Relaxed structures from a DFT study of S at the Σ17 (530)[001] symmetric tilt grain boundary in bcc Mo

They can include metastable forms and reference structures, such as a clean host or a free molecule. Learned potentials proposed many of the starting structures, and made any amorphous part.

A periodic cell (144 Mo and 1 S atoms), relaxed in r2SCAN with the first 24 atoms held:
145
Lattice="9.4523 0 0 4.7262 9.186 0 0 0 26.3686" pbc="T T T"
Mo 3.284 4.9 0.523
Mo 6.435 4.9 0.523
Mo 9.585 4.9 0.523
Mo 4.811 7.105 0.649
Mo 7.962 7.105 0.649
Mo 11.112 7.105 0.649
Mo 2.116 0.154 1.606
Mo 5.267 0.154 1.606
Mo 8.418 0.154 1.606
Mo 3.649 2.293 1.946
Mo 6.8 2.293 1.946
Mo 9.951 2.293 1.946
Mo 6.012 6.886 24.422
Mo 9.163 6.886 24.422
Mo 12.314 6.886 24.422
Mo 4.479 4.747 24.763
Mo 7.63 4.747 24.763
Mo 10.781 4.747 24.763
Mo 2.448 2.512 25.72
Mo 5.598 2.512 25.72
Mo 8.749 2.512 25.72
Mo 0.921 0.307 25.845
Mo 4.072 0.307 25.845
Mo 7.223 0.307 25.845
Mo 5.059 4.43 2.569
Mo 8.211 4.429 2.572
Mo 11.36 4.429 2.57
Mo 3.5 6.624 3.026
Mo 6.651 6.622 3.026
Mo 9.802 6.623 3.027
Mo 5.164 8.738 3.629
Mo 8.315 8.736 3.625
Mo 11.465 8.737 3.628
Mo 2.015 1.753 4.162
Mo 5.169 1.753 4.162
Mo 8.316 1.752 4.162
Mo 3.568 3.894 4.684
Mo 6.72 3.894 4.688
Mo 9.869 3.896 4.682
Mo 5.144 6.049 5.211
Mo 8.292 6.051 5.214
Mo 11.444 6.054 5.213
Mo 6.734 8.195 5.76
Mo 9.885 8.201 5.768
Mo 13.035 8.202 5.766
Mo 3.591 1.171 6.279
Mo 6.74 1.177 6.293
Mo 9.889 1.179 6.29
Mo 2.011 3.344 6.837
Mo 5.163 3.339 6.847
Mo 8.304 3.338 6.848
Mo 3.588 5.501 7.367
Mo 6.737 5.492 7.376
Mo 9.888 5.497 7.372
Mo 5.181 7.636 7.902
Mo 8.332 7.637 7.913
Mo 11.485 7.647 7.916
Mo 2.048 0.614 8.416
Mo 5.197 0.621 8.455
Mo 8.335 0.621 8.452
Mo 3.612 2.769 8.941
Mo 6.743 2.751 9.011
Mo 9.877 2.768 8.971
Mo 5.143 4.963 9.524
Mo 8.291 4.961 9.518
Mo 11.449 4.976 9.495
Mo 3.652 7.07 10.113
Mo 6.812 7.059 10.116
Mo 9.97 7.072 10.12
Mo 3.719 0.039 10.537
Mo 5.274 9.181 10.49
Mo 6.852 0.071 10.57
Mo 2.047 2.265 11.019
Mo 8.29 2.23 11.225
Mo 5.057 2.214 11.263
Mo 9.733 4.441 11.547
Mo 6.575 4.349 11.561
Mo 3.433 4.403 11.551
Mo 5.484 6.577 12.604
Mo 8.639 6.611 12.598
Mo 11.765 6.638 12.57
Mo 7.102 8.739 12.639
Mo 10.209 8.857 12.65
S 0.793 1.327 12.656
Mo 13.341 8.754 12.654
Mo 4.466 4.27 13.745
Mo 10.765 4.365 13.746
Mo 7.612 4.322 13.758
Mo 5.984 2.126 13.999
Mo 2.749 2.147 14.1
Mo 8.961 2.166 14.309
Mo 8.871 9.12 14.746
Mo 5.724 9.061 14.803
Mo 12.009 9.095 14.769
Mo 4.194 6.94 15.161
Mo 7.356 6.946 15.17
Mo 10.492 6.944 15.153
Mo 2.734 4.823 15.797
Mo 5.884 4.822 15.788
Mo 9.032 4.837 15.822
Mo 4.285 2.605 16.283
Mo 10.602 2.626 16.33
Mo 7.405 2.623 16.367
Mo 5.817 0.467 16.846
Mo 2.675 0.466 16.854
Mo 8.965 0.458 16.887
Mo 5.83 7.479 17.382
Mo 8.98 7.488 17.378
Mo 12.134 7.479 17.379
Mo 4.281 5.323 17.914
Mo 7.429 5.334 17.924
Mo 10.582 5.329 17.92
Mo 2.716 3.155 18.461
Mo 5.856 3.156 18.462
Mo 9.009 3.161 18.472
Mo 1.127 0.992 19.007
Mo 4.277 0.991 19.004
Mo 7.426 0.983 19.02
Mo 4.283 8.009 19.533
Mo 7.433 8.015 19.528
Mo 10.585 8.015 19.526
Mo 5.871 5.854 20.076
Mo 9.023 5.857 20.077
Mo 12.175 5.856 20.075
Mo 4.297 3.68 20.602
Mo 7.449 3.68 20.606
Mo 10.602 3.681 20.608
Mo 2.719 1.518 21.161
Mo 5.865 1.519 21.163
Mo 9.019 1.52 21.163
Mo 5.873 8.542 21.69
Mo 9.025 8.542 21.689
Mo 12.174 8.541 21.693
Mo 4.335 6.39 22.209
Mo 7.486 6.391 22.209
Mo 10.637 6.392 22.21
Mo 2.769 4.188 22.731
Mo 5.921 4.187 22.734
Mo 9.073 4.188 22.733
Mo 1.101 2.062 23.346
Mo 4.252 2.062 23.341
Mo 7.402 2.063 23.345
Mo 7.4 9.047 23.8
Mo 10.551 9.048 23.8
Mo 13.702 9.048 23.8

A periodic cell (144 Mo and 1 S atoms), relaxed in r2SCAN with the first 24 atoms held:
145
Lattice="9.4523 0 0 4.7262 9.186 0 0 0 26.3686" pbc="T T T"
Mo 3.284 4.9 0.523
Mo 6.435 4.9 0.523
Mo 9.585 4.9 0.523
Mo 4.811 7.105 0.649
Mo 7.962 7.105 0.649
Mo 11.112 7.105 0.649
Mo 2.116 0.154 1.606
Mo 5.267 0.154 1.606
Mo 8.418 0.154 1.606
Mo 3.649 2.293 1.946
Mo 6.8 2.293 1.946
Mo 9.951 2.293 1.946
Mo 6.012 6.886 24.422
Mo 9.163 6.886 24.422
Mo 12.314 6.886 24.422
Mo 4.479 4.747 24.763
Mo 7.63 4.747 24.763
Mo 10.781 4.747 24.763
Mo 2.448 2.512 25.72
Mo 5.598 2.512 25.72
Mo 8.749 2.512 25.72
Mo 0.921 0.307 25.845
Mo 4.072 0.307 25.845
Mo 7.223 0.307 25.845
Mo 5.037 4.426 2.571
Mo 8.188 4.423 2.567
Mo 11.339 4.427 2.571
Mo 3.468 6.619 3.026
Mo 6.616 6.619 3.025
Mo 9.77 6.619 3.025
Mo 5.127 8.729 3.633
Mo 8.278 8.732 3.631
Mo 11.431 8.728 3.629
Mo 1.966 1.744 4.165
Mo 5.117 1.745 4.166
Mo 8.268 1.742 4.165
Mo 3.512 3.886 4.689
Mo 6.662 3.883 4.685
Mo 9.814 3.878 4.681
Mo 5.077 6.039 5.218
Mo 8.226 6.032 5.203
Mo 11.381 6.039 5.216
Mo 6.659 8.187 5.762
Mo 9.815 8.189 5.761
Mo 12.967 8.184 5.772
Mo 3.507 1.171 6.295
Mo 6.659 1.163 6.295
Mo 9.811 1.159 6.298
Mo 1.918 3.317 6.848
Mo 8.216 3.316 6.843
Mo 5.062 3.321 6.856
Mo 9.782 5.464 7.346
Mo 3.486 5.471 7.385
Mo 6.626 5.474 7.37
Mo 5.06 7.605 7.936
Mo 8.201 7.623 7.868
Mo 11.383 7.622 7.908
Mo 5.077 0.616 8.438
Mo 8.232 0.61 8.45
Mo 1.925 0.606 8.451
Mo 3.461 2.728 9.025
Mo 6.597 2.742 9.001
Mo 9.758 2.725 8.999
Mo 5.006 4.929 9.543
Mo 8.132 4.909 9.48
Mo 11.314 4.887 9.478
Mo 9.781 7.066 9.962
Mo 6.706 7.048 10.12
Mo 12.971 7.062 10.175
Mo 0.451 0.008 10.535
Mo 3.593 0.021 10.505
Mo 6.754 0.109 10.508
Mo 1.749 2.18 11.284
Mo 4.873 2.161 11.348
Mo 8.058 2.194 11.264
Mo 3.294 4.339 11.572
Mo 6.45 4.333 11.579
Mo 9.524 4.28 11.561
S 10.82 6.234 11.854
Mo 8.375 6.699 12.559
Mo 10.373 8.592 12.619
Mo 7.121 8.976 12.644
Mo 5.657 6.618 12.68
Mo 13.385 8.995 12.687
Mo 12.481 6.614 13.301
Mo 4.6 4.29 13.72
Mo 7.699 4.305 13.717
Mo 10.893 4.343 13.727
Mo 6.128 2.101 13.971
Mo 2.962 2.214 14.02
Mo 9.279 2.181 14.018
Mo 9.033 9.143 14.675
Mo 12.17 9.145 14.826
Mo 5.865 9.172 14.781
Mo 7.488 6.982 15.143
Mo 4.442 6.992 15.349
Mo 10.648 6.974 15.274
Mo 2.883 4.825 15.822
Mo 6.02 4.812 15.788
Mo 9.166 4.835 15.777
Mo 4.431 2.63 16.28
Mo 7.58 2.632 16.277
Mo 10.734 2.654 16.282
Mo 2.814 0.5 16.824
Mo 5.938 0.499 16.852
Mo 9.106 0.514 16.875
Mo 5.961 7.504 17.404
Mo 9.092 7.505 17.375
Mo 12.246 7.499 17.418
Mo 4.395 5.325 17.945
Mo 7.546 5.336 17.913
Mo 10.69 5.332 17.928
Mo 5.965 3.167 18.449
Mo 2.813 3.164 18.456
Mo 9.115 3.178 18.451
Mo 1.224 1.015 18.999
Mo 4.37 1.011 19
Mo 7.521 1.013 19.005
Mo 4.376 8.033 19.54
Mo 7.525 8.03 19.519
Mo 10.667 8.029 19.531
Mo 5.951 5.86 20.084
Mo 9.098 5.864 20.078
Mo 12.25 5.861 20.082
Mo 4.366 3.686 20.608
Mo 7.516 3.692 20.603
Mo 10.666 3.689 20.606
Mo 2.781 1.527 21.153
Mo 5.931 1.53 21.154
Mo 9.082 1.533 21.158
Mo 5.926 8.553 21.685
Mo 9.077 8.552 21.688
Mo 12.226 8.551 21.69
Mo 4.381 6.397 22.213
Mo 7.533 6.4 22.208
Mo 10.681 6.399 22.213
Mo 2.803 4.19 22.734
Mo 5.956 4.191 22.734
Mo 9.105 4.193 22.734
Mo 1.132 2.064 23.344
Mo 4.283 2.065 23.345
Mo 7.435 2.065 23.343
Mo 7.423 9.051 23.796
Mo 10.573 9.053 23.795
Mo 13.724 9.051 23.798

A periodic cell (143 Mo and 1 S atoms), relaxed in r2SCAN with the first 24 atoms held:
144
Lattice="9.4523 0 0 4.7262 9.186 0 0 0 26.3686" pbc="T T T"
Mo 3.284 4.9 0.523
Mo 6.435 4.9 0.523
Mo 9.585 4.9 0.523
Mo 4.811 7.105 0.649
Mo 7.962 7.105 0.649
Mo 11.112 7.105 0.649
Mo 2.116 0.154 1.606
Mo 5.267 0.154 1.606
Mo 8.418 0.154 1.606
Mo 3.649 2.293 1.946
Mo 6.8 2.293 1.946
Mo 9.951 2.293 1.946
Mo 6.012 6.886 24.422
Mo 9.163 6.886 24.422
Mo 12.314 6.886 24.422
Mo 4.479 4.747 24.763
Mo 7.63 4.747 24.763
Mo 10.781 4.747 24.763
Mo 2.448 2.512 25.72
Mo 5.598 2.512 25.72
Mo 8.749 2.512 25.72
Mo 0.921 0.307 25.845
Mo 4.072 0.307 25.845
Mo 7.223 0.307 25.845
Mo 5.042 4.446 2.584
Mo 8.193 4.443 2.587
Mo 11.343 4.447 2.584
Mo 3.474 6.639 3.049
Mo 6.628 6.638 3.046
Mo 9.776 6.64 3.046
Mo 5.137 8.755 3.646
Mo 8.288 8.758 3.651
Mo 11.438 8.758 3.651
Mo 1.98 1.773 4.178
Mo 5.131 1.771 4.181
Mo 8.283 1.769 4.183
Mo 3.528 3.914 4.705
Mo 6.678 3.914 4.705
Mo 9.828 3.919 4.705
Mo 5.096 6.079 5.242
Mo 8.246 6.082 5.244
Mo 11.398 6.08 5.244
Mo 6.675 8.234 5.799
Mo 9.831 8.233 5.801
Mo 12.977 8.229 5.804
Mo 3.525 1.204 6.327
Mo 6.674 1.207 6.331
Mo 9.822 1.206 6.316
Mo 1.938 3.365 6.875
Mo 5.092 3.366 6.876
Mo 8.241 3.368 6.872
Mo 3.514 5.532 7.399
Mo 6.662 5.526 7.4
Mo 9.818 5.537 7.408
Mo 5.096 7.684 7.958
Mo 8.255 7.678 7.962
Mo 11.405 7.697 7.973
Mo 1.945 0.658 8.505
Mo 5.094 0.661 8.516
Mo 8.245 0.67 8.494
Mo 3.497 2.807 9.008
Mo 6.643 2.785 9.034
Mo 9.79 2.801 9.021
Mo 5.064 4.996 9.545
Mo 8.209 4.993 9.539
Mo 11.357 5.009 9.538
Mo 6.707 7.113 10.142
Mo 9.862 7.147 10.159
Mo 13.011 7.128 10.151
Mo 0.394 0.131 10.595
Mo 3.551 0.145 10.59
Mo 6.665 0.134 10.725
Mo 1.81 2.289 11.242
Mo 4.958 2.268 11.28
Mo 8.116 2.264 11.278
Mo 3.38 4.407 11.545
Mo 6.529 4.405 11.579
Mo 9.656 4.43 11.583
Mo 8.477 6.699 12.428
Mo 5.491 6.59 12.605
S 10.399 8.169 12.632
Mo 6.839 8.903 12.602
Mo 13.31 8.831 12.686
Mo 12.027 6.449 13.024
Mo 4.588 4.235 13.699
Mo 10.885 4.208 13.719
Mo 7.752 4.288 13.717
Mo 3.033 2.052 13.837
Mo 6.194 2.088 13.854
Mo 9.346 2.069 13.877
Mo 9.063 9.037 14.481
Mo 5.82 9.051 14.799
Mo 12.162 9.081 14.823
Mo 7.459 6.932 15.087
Mo 4.31 6.882 15.177
Mo 10.589 6.884 15.19
Mo 6.005 4.748 15.744
Mo 2.855 4.73 15.761
Mo 9.15 4.736 15.776
Mo 4.411 2.532 16.201
Mo 10.716 2.54 16.242
Mo 7.552 2.562 16.226
Mo 2.788 0.426 16.772
Mo 5.897 0.427 16.79
Mo 9.065 0.426 16.825
Mo 9.066 7.444 17.314
Mo 5.932 7.418 17.355
Mo 12.221 7.413 17.359
Mo 4.374 5.264 17.881
Mo 7.518 5.277 17.874
Mo 10.67 5.271 17.883
Mo 2.796 3.104 18.414
Mo 5.944 3.106 18.407
Mo 9.095 3.103 18.42
Mo 4.36 0.951 18.949
Mo 1.217 0.953 18.97
Mo 7.507 0.952 18.965
Mo 4.36 7.98 19.495
Mo 7.509 7.979 19.48
Mo 10.651 7.978 19.491
Mo 5.935 5.81 20.05
Mo 9.085 5.817 20.042
Mo 12.237 5.815 20.05
Mo 4.354 3.644 20.573
Mo 7.504 3.649 20.574
Mo 10.657 3.648 20.577
Mo 2.768 1.492 21.121
Mo 5.918 1.494 21.123
Mo 9.068 1.494 21.132
Mo 5.919 8.515 21.663
Mo 9.07 8.518 21.662
Mo 12.219 8.518 21.665
Mo 4.371 6.369 22.189
Mo 7.524 6.372 22.187
Mo 10.673 6.371 22.19
Mo 2.798 4.168 22.721
Mo 5.949 4.168 22.721
Mo 9.098 4.171 22.721
Mo 1.132 2.048 23.325
Mo 4.284 2.047 23.324
Mo 7.436 2.048 23.327
Mo 7.422 9.04 23.78
Mo 10.572 9.04 23.782
Mo 13.723 9.037 23.786

A periodic cell (143 Mo and 1 S atoms), relaxed in r2SCAN with the first 24 atoms held:
144
Lattice="9.4523 0 0 4.7262 9.186 0 0 0 26.3686" pbc="T T T"
Mo 3.284 4.9 0.523
Mo 6.435 4.9 0.523
Mo 9.585 4.9 0.523
Mo 4.811 7.105 0.649
Mo 7.962 7.105 0.649
Mo 11.112 7.105 0.649
Mo 2.116 0.154 1.606
Mo 5.267 0.154 1.606
Mo 8.418 0.154 1.606
Mo 3.649 2.293 1.946
Mo 6.8 2.293 1.946
Mo 9.951 2.293 1.946
Mo 6.012 6.886 24.422
Mo 9.163 6.886 24.422
Mo 12.314 6.886 24.422
Mo 4.479 4.747 24.763
Mo 7.63 4.747 24.763
Mo 10.781 4.747 24.763
Mo 2.448 2.512 25.72
Mo 5.598 2.512 25.72
Mo 8.749 2.512 25.72
Mo 0.921 0.307 25.845
Mo 4.072 0.307 25.845
Mo 7.223 0.307 25.845
Mo 5.054 4.439 2.584
Mo 8.206 4.441 2.588
Mo 11.356 4.442 2.587
Mo 3.49 6.633 3.048
Mo 6.64 6.633 3.048
Mo 9.792 6.633 3.048
Mo 5.153 8.754 3.649
Mo 8.303 8.751 3.649
Mo 11.455 8.753 3.649
Mo 1.999 1.767 4.182
Mo 5.151 1.764 4.183
Mo 8.302 1.767 4.189
Mo 3.551 3.909 4.713
Mo 6.703 3.91 4.709
Mo 9.853 3.909 4.707
Mo 5.128 6.069 5.238
Mo 8.28 6.069 5.248
Mo 11.429 6.07 5.248
Mo 6.713 8.221 5.797
Mo 9.864 8.217 5.799
Mo 13.016 8.218 5.804
Mo 3.567 1.194 6.324
Mo 6.715 1.198 6.328
Mo 9.866 1.204 6.332
Mo 1.984 3.358 6.878
Mo 5.134 3.357 6.878
Mo 8.279 3.368 6.891
Mo 3.559 5.517 7.415
Mo 6.707 5.526 7.401
Mo 9.865 5.514 7.417
Mo 5.153 7.673 7.956
Mo 8.305 7.656 7.964
Mo 11.46 7.673 7.963
Mo 2.002 0.639 8.493
Mo 5.154 0.646 8.497
Mo 8.299 0.649 8.5
Mo 3.545 2.784 9.021
Mo 6.699 2.795 9.034
Mo 9.857 2.78 9.01
Mo 5.129 4.995 9.524
Mo 8.304 4.975 9.629
Mo 11.407 4.98 9.572
Mo 9.967 7.152 10.134
Mo 6.801 7.092 10.172
Mo 13.089 7.122 10.166
Mo 0.506 0.107 10.603
Mo 3.647 0.106 10.594
Mo 6.791 0.121 10.629
Mo 1.845 2.292 11.273
Mo 5.008 2.251 11.27
Mo 8.194 2.3 11.273
S 9.669 4.212 11.432
Mo 3.479 4.439 11.554
Mo 6.473 4.419 11.607
Mo 8.712 6.526 12.592
Mo 5.489 6.689 12.579
Mo 11.859 6.656 12.643
Mo 10.116 8.787 12.664
Mo 7.01 8.856 12.663
Mo 13.291 8.879 12.66
Mo 10.731 4.28 13.531
Mo 4.537 4.299 13.718
Mo 7.648 4.258 13.72
Mo 6.136 2.045 13.823
Mo 2.981 2.122 13.803
Mo 9.254 2.05 13.979
Mo 5.771 9.043 14.775
Mo 12.06 9.044 14.784
Mo 8.902 9.063 14.777
Mo 4.225 6.904 15.138
Mo 7.394 6.902 15.109
Mo 10.523 6.887 15.11
Mo 2.77 4.751 15.68
Mo 5.947 4.752 15.743
Mo 9.101 4.755 15.724
Mo 4.352 2.57 16.21
Mo 7.507 2.556 16.238
Mo 10.67 2.582 16.2
Mo 2.714 0.435 16.815
Mo 5.859 0.432 16.811
Mo 9.017 0.437 16.824
Mo 5.869 7.419 17.344
Mo 9.019 7.42 17.344
Mo 12.17 7.42 17.348
Mo 4.31 5.28 17.868
Mo 7.47 5.278 17.868
Mo 10.618 5.277 17.852
Mo 2.744 3.122 18.397
Mo 5.895 3.116 18.405
Mo 9.049 3.119 18.404
Mo 1.163 0.961 18.959
Mo 4.313 0.96 18.966
Mo 7.463 0.958 18.968
Mo 4.316 7.98 19.491
Mo 7.464 7.98 19.49
Mo 10.616 7.979 19.489
Mo 5.897 5.818 20.042
Mo 9.05 5.819 20.043
Mo 12.201 5.818 20.04
Mo 4.322 3.653 20.568
Mo 7.473 3.655 20.57
Mo 10.626 3.655 20.567
Mo 2.741 1.5 21.124
Mo 5.892 1.498 21.124
Mo 9.043 1.499 21.122
Mo 5.895 8.521 21.663
Mo 9.045 8.521 21.664
Mo 12.196 8.52 21.664
Mo 4.351 6.374 22.186
Mo 7.501 6.374 22.19
Mo 10.652 6.374 22.188
Mo 2.78 4.175 22.715
Mo 5.932 4.174 22.716
Mo 9.082 4.173 22.717
Mo 1.116 2.052 23.324
Mo 4.266 2.052 23.323
Mo 7.418 2.051 23.324
Mo 7.412 9.043 23.782
Mo 10.562 9.043 23.783
Mo 13.713 9.042 23.782

A periodic cell (144 Mo and 1 S atoms), relaxed in r2SCAN with the first 24 atoms held:
145
Lattice="9.4523 0 0 4.7262 9.186 0 0 0 26.3686" pbc="T T T"
Mo 3.284 4.9 0.523
Mo 6.435 4.9 0.523
Mo 9.585 4.9 0.523
Mo 4.811 7.105 0.649
Mo 7.962 7.105 0.649
Mo 11.112 7.105 0.649
Mo 2.116 0.154 1.606
Mo 5.267 0.154 1.606
Mo 8.418 0.154 1.606
Mo 3.649 2.293 1.946
Mo 6.8 2.293 1.946
Mo 9.951 2.293 1.946
Mo 6.012 6.886 24.422
Mo 9.163 6.886 24.422
Mo 12.314 6.886 24.422
Mo 4.479 4.747 24.763
Mo 7.63 4.747 24.763
Mo 10.781 4.747 24.763
Mo 2.448 2.512 25.72
Mo 5.598 2.512 25.72
Mo 8.749 2.512 25.72
Mo 0.921 0.307 25.845
Mo 4.072 0.307 25.845
Mo 7.223 0.307 25.845
Mo 5.066 4.403 2.571
Mo 8.218 4.404 2.575
Mo 11.366 4.405 2.571
Mo 3.511 6.599 3.028
Mo 6.661 6.597 3.026
Mo 9.811 6.595 3.027
Mo 5.165 8.707 3.63
Mo 8.315 8.696 3.621
Mo 11.468 8.701 3.625
Mo 2.014 1.712 4.172
Mo 5.17 1.706 4.165
Mo 8.319 1.71 4.177
Mo 3.57 3.846 4.683
Mo 6.725 3.845 4.689
Mo 9.869 3.842 4.695
Mo 5.143 5.997 5.212
Mo 8.294 5.989 5.219
Mo 11.446 5.993 5.214
Mo 6.736 8.133 5.766
Mo 9.888 8.13 5.762
Mo 13.041 8.142 5.775
Mo 3.597 1.104 6.271
Mo 6.752 1.111 6.296
Mo 9.893 1.115 6.314
Mo 2.002 3.264 6.848
Mo 5.183 3.274 6.822
Mo 8.326 3.247 6.882
Mo 3.59 5.42 7.367
Mo 6.736 5.41 7.381
Mo 9.884 5.411 7.383
Mo 5.18 7.537 7.913
Mo 8.34 7.533 7.904
Mo 11.495 7.545 7.902
Mo 2.058 0.504 8.406
Mo 5.234 0.523 8.413
Mo 8.355 0.55 8.481
Mo 3.629 2.69 8.881
Mo 6.699 2.652 9.034
Mo 9.882 2.665 9.121
Mo 8.226 4.828 9.513
Mo 5.085 4.853 9.52
Mo 11.383 4.907 9.481
Mo 6.815 6.949 10.132
Mo 9.985 6.934 10.149
Mo 3.678 6.947 10.167
Mo 8.537 9.021 10.496
Mo 5.302 9.073 10.484
Mo 11.595 9.057 10.509
S 2.541 1.804 10.726
Mo 5.053 2.168 11.352
Mo 7.804 2.074 11.556
Mo 3.127 4.096 11.56
Mo 6.433 4.396 11.6
Mo 9.567 4.431 11.598
Mo 10.385 1.987 12.263
Mo 7.145 8.848 12.646
Mo 13.44 8.844 12.636
Mo 10.326 8.894 12.646
Mo 5.548 6.7 12.712
Mo 11.86 6.618 12.798
Mo 8.696 6.687 12.795
Mo 4.374 4.381 13.666
Mo 7.542 4.419 13.764
Mo 10.676 4.435 13.778
Mo 5.898 2.249 14.061
Mo 2.747 2.244 14.224
Mo 8.935 2.244 14.309
Mo 1.011 0.055 14.735
Mo 4.175 0.062 14.723
Mo 7.322 0.054 14.725
Mo 4.196 7.059 15.165
Mo 7.338 7.077 15.166
Mo 10.496 7.074 15.168
Mo 2.72 4.936 15.792
Mo 5.848 4.928 15.766
Mo 9.01 4.944 15.821
Mo 4.287 2.724 16.313
Mo 7.415 2.723 16.35
Mo 10.591 2.725 16.35
Mo 5.827 0.556 16.847
Mo 2.678 0.549 16.858
Mo 8.979 0.542 16.872
Mo 5.832 7.572 17.371
Mo 8.982 7.584 17.372
Mo 12.135 7.576 17.369
Mo 4.277 5.415 17.916
Mo 7.421 5.421 17.919
Mo 10.578 5.418 17.924
Mo 2.711 3.236 18.463
Mo 5.85 3.236 18.457
Mo 9.002 3.236 18.474
Mo 1.125 1.061 19.009
Mo 4.276 1.062 19.008
Mo 7.425 1.058 19.015
Mo 4.282 8.079 19.534
Mo 7.433 8.081 19.53
Mo 10.584 8.084 19.529
Mo 5.867 5.914 20.073
Mo 9.019 5.92 20.075
Mo 12.171 5.917 20.072
Mo 4.297 3.737 20.604
Mo 7.449 3.738 20.603
Mo 10.6 3.737 20.607
Mo 2.715 1.568 21.163
Mo 5.863 1.57 21.162
Mo 9.015 1.568 21.165
Mo 5.872 8.586 21.69
Mo 9.022 8.587 21.689
Mo 12.171 8.585 21.69
Mo 4.337 6.429 22.212
Mo 7.488 6.429 22.21
Mo 10.638 6.43 22.212
Mo 2.768 4.221 22.727
Mo 5.92 4.221 22.729
Mo 9.07 4.221 22.728
Mo 1.097 2.087 23.344
Mo 4.247 2.087 23.342
Mo 7.399 2.087 23.341
Mo 7.397 9.069 23.799
Mo 10.548 9.072 23.799
Mo 13.698 9.07 23.8

A periodic cell (144 Mo and 1 S atoms), relaxed in r2SCAN with the first 24 atoms held:
145
Lattice="9.4523 0 0 4.7262 9.186 0 0 0 26.3686" pbc="T T T"
Mo 3.284 4.9 0.523
Mo 6.435 4.9 0.523
Mo 9.585 4.9 0.523
Mo 4.811 7.105 0.649
Mo 7.962 7.105 0.649
Mo 11.112 7.105 0.649
Mo 2.116 0.154 1.606
Mo 5.267 0.154 1.606
Mo 8.418 0.154 1.606
Mo 3.649 2.293 1.946
Mo 6.8 2.293 1.946
Mo 9.951 2.293 1.946
Mo 6.012 6.886 24.422
Mo 9.163 6.886 24.422
Mo 12.314 6.886 24.422
Mo 4.479 4.747 24.763
Mo 7.63 4.747 24.763
Mo 10.781 4.747 24.763
Mo 2.448 2.512 25.72
Mo 5.598 2.512 25.72
Mo 8.749 2.512 25.72
Mo 0.921 0.307 25.845
Mo 4.072 0.307 25.845
Mo 7.223 0.307 25.845
Mo 5.038 4.423 2.567
Mo 8.19 4.426 2.571
Mo 11.34 4.426 2.571
Mo 3.467 6.619 3.025
Mo 6.62 6.619 3.025
Mo 9.771 6.619 3.026
Mo 5.129 8.732 3.631
Mo 8.282 8.729 3.629
Mo 11.43 8.729 3.632
Mo 1.968 1.745 4.166
Mo 5.12 1.743 4.165
Mo 8.27 1.744 4.165
Mo 3.513 3.883 4.685
Mo 6.666 3.879 4.681
Mo 9.816 3.886 4.689
Mo 5.078 6.033 5.203
Mo 8.233 6.04 5.216
Mo 11.381 6.039 5.218
Mo 6.668 8.189 5.761
Mo 9.82 8.184 5.772
Mo 12.963 8.187 5.762
Mo 3.512 1.163 6.294
Mo 6.664 1.159 6.298
Mo 9.813 1.171 6.295
Mo 5.069 3.316 6.843
Mo 8.223 3.318 6.848
Mo 1.915 3.322 6.857
Mo 6.635 5.465 7.346
Mo 3.48 5.475 7.371
Mo 9.792 5.471 7.385
Mo 5.055 7.623 7.868
Mo 8.237 7.622 7.908
Mo 11.366 7.606 7.936
Mo 1.931 0.617 8.438
Mo 5.086 0.611 8.45
Mo 8.232 0.607 8.451
Mo 3.451 2.743 9.001
Mo 6.612 2.725 8.999
Mo 9.767 2.728 9.026
Mo 4.986 4.909 9.48
Mo 8.168 4.888 9.478
Mo 11.312 4.929 9.543
Mo 6.635 7.066 9.962
Mo 13.013 7.049 10.121
Mo 9.826 7.063 10.175
Mo 0.447 0.022 10.505
Mo 6.758 0.009 10.535
Mo 3.609 0.11 10.507
Mo 4.912 2.195 11.265
Mo 8.055 2.181 11.285
Mo 1.727 2.162 11.35
Mo 3.304 4.335 11.579
Mo 6.378 4.281 11.561
Mo 9.6 4.34 11.572
S 7.678 6.234 11.851
Mo 5.234 6.7 12.565
Mo 7.23 8.595 12.619
Mo 13.429 8.976 12.645
Mo 11.966 6.62 12.681
Mo 10.242 8.997 12.687
Mo 9.336 6.617 13.301
Mo 4.552 4.308 13.717
Mo 7.746 4.346 13.727
Mo 10.906 4.293 13.72
Mo 2.98 2.105 13.972
Mo 6.131 2.185 14.02
Mo 9.267 2.217 14.021
Mo 5.888 9.147 14.675
Mo 9.024 9.149 14.825
Mo 12.171 9.176 14.781
Mo 4.342 6.985 15.144
Mo 7.502 6.978 15.274
Mo 10.748 6.996 15.349
Mo 2.873 4.815 15.789
Mo 6.019 4.838 15.776
Mo 9.188 4.828 15.822
Mo 4.433 2.636 16.277
Mo 10.737 2.634 16.28
Mo 7.587 2.657 16.282
Mo 9.119 0.503 16.824
Mo 2.791 0.502 16.852
Mo 5.959 0.517 16.875
Mo 5.945 7.508 17.375
Mo 9.099 7.502 17.418
Mo 12.266 7.507 17.405
Mo 4.398 5.339 17.914
Mo 7.542 5.335 17.928
Mo 10.699 5.328 17.945
Mo 2.817 3.169 18.449
Mo 5.967 3.181 18.451
Mo 9.118 3.166 18.457
Mo 1.222 1.014 19
Mo 4.373 1.016 19.005
Mo 7.529 1.018 18.999
Mo 4.377 8.033 19.519
Mo 7.519 8.032 19.531
Mo 10.68 8.035 19.54
Mo 5.95 5.866 20.078
Mo 9.102 5.863 20.082
Mo 12.255 5.862 20.084
Mo 4.368 3.694 20.603
Mo 7.518 3.691 20.606
Mo 10.67 3.687 20.608
Mo 2.782 1.531 21.154
Mo 5.933 1.534 21.158
Mo 9.085 1.529 21.153
Mo 5.928 8.553 21.688
Mo 9.077 8.553 21.69
Mo 12.23 8.554 21.685
Mo 4.383 6.401 22.208
Mo 7.532 6.4 22.213
Mo 10.684 6.398 22.213
Mo 2.806 4.191 22.734
Mo 5.955 4.194 22.734
Mo 9.106 4.191 22.734
Mo 1.133 2.066 23.345
Mo 4.285 2.066 23.343
Mo 7.435 2.065 23.344
Mo 7.423 9.053 23.795
Mo 10.573 9.051 23.798
Mo 13.725 9.051 23.796
